Relaxed point defects in HfWC2 (R3m)

Each is one defect in a periodic cell, named by the atoms that it adds and removes. Nearby atoms may have rearranged, and its site needn't be the most stable one. Unless it was free, the lattice is the bulk crystal's, which may come from another functional.

Cu in place of one Hf atom (C30CuHf14W15), relaxed in r2SCAN:
60
Lattice="-4.6636 8.0776 0 7.7727 -0.8975 -5.4493 -7.7727 -0.8975 -5.4493" pbc="T T T"
Hf -1.522 0.849 -10.836
Hf -3.135 3.644 -10.836
C -0.004 -0.058 -9.51
C -1.563 2.688 -9.517
C -3.159 5.411 -9.508
W -1.542 -0.9 -8.265
W 1.547 -0.901 -8.267
W -3.101 1.8 -8.274
W 0.002 1.802 -8.256
W -4.659 4.499 -8.265
W -1.547 4.485 -8.257
C -6.18 0.022 -6.971
C -3.104 -0.005 -6.931
C 0.003 0.004 -6.927
C 3.112 -0.001 -6.933
C -7.776 2.686 -6.938
C -4.664 2.7 -6.931
C -1.543 2.7 -6.928
C 1.559 2.7 -6.933
C -9.334 5.385 -6.937
C -6.225 5.381 -6.927
C -3.102 5.385 -6.927
C 0.017 5.391 -6.934
Hf -6.258 1.729 -5.391
Hf -3.119 1.789 -5.396
Hf 0.014 1.809 -5.385
Hf 3.128 1.806 -5.395
Hf -7.782 4.482 -5.377
Hf -4.668 4.478 -5.39
Hf -1.537 4.498 -5.383
Hf 1.604 4.561 -5.385
Hf -9.404 7.18 -5.391
Hf -6.227 7.183 -5.388
Hf -3.091 7.184 -5.39
Hf 0.087 7.185 -5.388
C -4.68 0.889 -4.068
C -1.55 0.899 -4.071
C 1.565 0.903 -4.07
C 4.684 0.898 -4.065
C -6.225 3.572 -4.07
C -3.108 3.588 -4.072
C 0.024 3.608 -4.081
C 3.121 3.608 -4.064
C -7.792 6.285 -4.078
C -4.661 6.288 -4.072
C -1.528 6.294 -4.081
C 1.61 6.315 -4.057
W -3.112 -0.004 -2.827
W 0.005 0.003 -2.814
W 3.122 -0.001 -2.829
W -4.667 2.689 -2.824
W -1.55 2.7 -2.826
W 1.562 2.705 -2.828
W -6.22 5.387 -2.824
W -3.099 5.387 -2.826
W -0.002 5.383 -2.807
C -1.578 0.921 -1.522
C -3.1 3.595 -1.494
C -4.655 6.248 -1.521
Cu 0.012 0.011 -0.194

Cu in place of one W atom (C30CuHf15W14), relaxed in r2SCAN:
60
Lattice="-4.6636 8.0776 0 7.7727 -0.8975 -5.4493 -7.7727 -0.8975 -5.4493" pbc="T T T"
Hf -1.546 0.903 -10.848
Hf -3.109 3.597 -10.815
Hf -4.657 6.278 -10.808
C 0.004 -0.014 -9.5
C -1.565 2.704 -9.501
C -3.055 5.415 -9.509
Cu -4.66 4.484 -8.56
W -1.586 -0.883 -8.262
W 1.593 -0.884 -8.26
W -3.112 1.76 -8.266
W 0.009 1.801 -8.278
W -1.52 4.514 -8.264
C -6.219 -0.021 -6.925
C -3.117 -0.005 -6.926
C 0.01 0.009 -6.942
C 3.13 0.021 -6.937
C -4.661 2.525 -6.865
C -7.777 2.691 -6.943
C -1.542 2.696 -6.946
C 1.56 2.697 -6.938
C -9.35 5.394 -6.925
C 0.032 5.395 -6.922
C -6.364 5.474 -6.859
C -2.953 5.476 -6.854
Hf -4.663 4.486 -5.643
Hf -4.642 -0.886 -5.4
Hf 4.653 -0.889 -5.403
Hf -6.207 1.8 -5.393
Hf -3.112 1.801 -5.386
Hf -0.001 1.798 -5.394
Hf 3.107 1.777 -5.419
Hf -7.762 4.496 -5.391
Hf -1.558 4.494 -5.391
Hf 1.564 4.492 -5.367
Hf -6.214 7.173 -5.381
Hf -3.11 7.166 -5.377
C -4.657 0.902 -4.062
C -1.544 0.903 -4.067
C 1.55 0.902 -4.074
C 4.666 0.901 -4.084
C 3.116 3.533 -4.062
C -6.185 3.611 -4.11
C -3.134 3.612 -4.106
C 0.018 3.598 -4.052
C -7.765 6.283 -4.058
C -4.661 6.25 -4.093
C -1.551 6.28 -4.059
C 1.512 6.314 -4.057
W -3.097 0.002 -2.82
W 0.004 -0.003 -2.815
W 3.109 0.002 -2.822
W -4.658 2.714 -2.847
W -1.555 2.701 -2.827
W 1.564 2.663 -2.815
W -6.204 5.381 -2.83
W -3.114 5.382 -2.829
W -0.025 5.407 -2.815
C -1.551 0.902 -1.48
C -3.107 3.593 -1.488
C -4.659 6.282 -1.48

Cu in place of one C atom (C29CuHf15W15), relaxed in r2SCAN:
60
Lattice="-4.6636 8.0776 0 7.7727 -0.8975 -5.4493 -7.7727 -0.8975 -5.4493" pbc="T T T"
Hf 0.004 -1.727 -10.806
Hf -1.553 0.896 -10.848
Hf -3.047 3.559 -10.803
C 0.003 -0.001 -9.506
C -1.551 2.685 -9.506
C -3.117 5.391 -9.53
W -1.554 -0.901 -8.267
W 1.548 -0.902 -8.263
W -3.112 1.792 -8.276
W -0.009 1.765 -8.272
W -4.662 4.493 -8.27
W -1.586 4.495 -8.275
C -6.211 0.042 -6.945
C -3.101 -0.008 -6.94
C -0.007 -0.017 -6.92
C 3.1 -0.006 -6.938
C -7.762 2.697 -6.932
C -4.664 2.711 -6.935
C -1.567 2.685 -6.934
C 1.513 2.669 -6.934
C -9.284 5.372 -6.938
C -6.203 5.388 -6.928
C -3.127 5.388 -6.927
C -0.042 5.363 -6.936
Hf -6.209 1.803 -5.403
Hf -3.113 1.791 -5.41
Hf -0.009 1.786 -5.401
Hf 3.112 1.808 -5.421
Hf -7.764 4.485 -5.4
Hf -4.665 4.507 -5.364
Hf -1.567 4.485 -5.402
Hf 1.492 4.452 -5.353
Hf -9.34 7.176 -5.421
Hf -6.208 7.168 -5.367
Hf -3.119 7.175 -5.37
Hf 0.014 7.176 -5.421
C -4.665 0.893 -4.066
C -1.587 0.914 -4.097
C 1.592 0.933 -4.104
C 4.663 0.895 -4.079
C -6.229 3.546 -4.087
C -3.11 3.553 -4.095
C -0.005 3.588 -4.063
C 3.118 3.598 -4.087
C -7.826 6.296 -4.099
C -1.503 6.298 -4.103
C 1.565 6.288 -4.084
C -4.663 6.285 -3.884
W 0.015 0.193 -2.881
W -6.404 5.285 -2.877
W -2.93 5.302 -2.879
W -3.122 -0.002 -2.841
W 3.126 0.007 -2.845
W -4.668 2.682 -2.838
W -1.567 2.685 -2.831
W 1.582 2.715 -2.828
W 0.031 5.398 -2.826
Cu -4.674 6.272 -1.609
C -1.545 0.935 -1.49
C -3.069 3.581 -1.487
